Relaxed crystal structures

SrSnO3 (Pm-3m), relaxed in r2SCAN+rVV10:
{"group": "Pm-3m", "cell": {"a": 4.049}, "sites": [["Sr", "1a", 0, 0, 0], ["Sn", "1b", 0.5, 0.5, 0.5], ["O", "3c", 0, 0.5, 0.5]]}

La2MgSnO6 (P21/c), relaxed in r2SCAN+rVV10:
{"group": "P2_1/c", "cell": {"a": 5.627, "b": 5.707, "c": 9.773, "beta": 125.01}, "sites": [["La", "4e", 0.2394, 0.0399, 0.7496], ["Mg", "2a", 0, 0, 0], ["Sn", "2d", 0.5, 0, 0.5], ["O", "4e", 0.1621, 0.2075, 0.4524], ["O", "4e", 0.2448, 0.7098, 0.4515], ["O", "4e", 0.3411, 0.0252, 0.2511]]}
